Relaxed point defects in CaGd3N4 (Pm-3m)

Each is one defect in a periodic cell, named by the atoms that it adds and removes. Nearby atoms may have rearranged, and its site needn't be the most stable one. Unless it was free, the lattice is the bulk crystal's, which may come from another functional.

One N vacancy (Ca8Gd24N31, net moment 163 μB), relaxed in r2SCAN:
63
Lattice="9.9067 0 0 0 9.9067 0 0 0 9.9067" pbc="T T T"
Ca 5.077 0 0
N 7.43 0 0
Ca 9.783 0 0
N 0.056 2.446 0
N 4.898 2.446 0
Gd 7.43 2.489 0
Gd 2.477 2.699 0
N 2.477 4.953 0
Ca 4.988 4.953 0
N 7.43 4.953 0
Ca 9.872 4.953 0
Gd 2.477 7.208 0
Gd 7.43 7.418 0
N 0.056 7.461 0
N 4.898 7.461 0
N 0.056 0 2.446
N 4.898 0 2.446
Gd 7.43 0 2.489
Gd 0.009 2.463 2.463
N 2.477 2.467 2.467
Gd 4.944 2.463 2.463
N 7.43 2.469 2.469
N 0.01 4.953 2.47
Gd 2.477 4.953 2.54
N 4.943 4.953 2.47
Gd 7.43 4.953 2.483
Gd 0.009 7.444 2.463
N 2.477 7.44 2.467
Gd 4.944 7.444 2.463
N 7.43 7.438 2.469
Gd 2.477 0 2.699
N 2.477 0 4.953
Ca 4.988 0 4.953
N 7.43 0 4.953
Ca 9.872 0 4.953
N 0.01 2.47 4.953
Gd 2.477 2.54 4.953
N 4.943 2.47 4.953
Gd 7.43 2.483 4.953
N 2.477 4.953 4.953
Ca 4.972 4.953 4.953
N 7.43 4.953 4.953
Ca 9.888 4.953 4.953
N 0.01 7.436 4.953
Gd 2.477 7.367 4.953
N 4.943 7.436 4.953
Gd 7.43 7.424 4.953
Gd 2.477 0 7.208
Gd 7.43 0 7.418
Gd 0.009 2.463 7.444
N 2.477 2.467 7.44
Gd 4.944 2.463 7.444
N 7.43 2.469 7.438
N 0.01 4.953 7.436
Gd 2.477 4.953 7.367
N 4.943 4.953 7.436
Gd 7.43 4.953 7.424
Gd 0.009 7.444 7.444
N 2.477 7.44 7.44
Gd 4.944 7.444 7.444
N 7.43 7.438 7.438
N 0.056 0 7.461
N 4.898 0 7.461
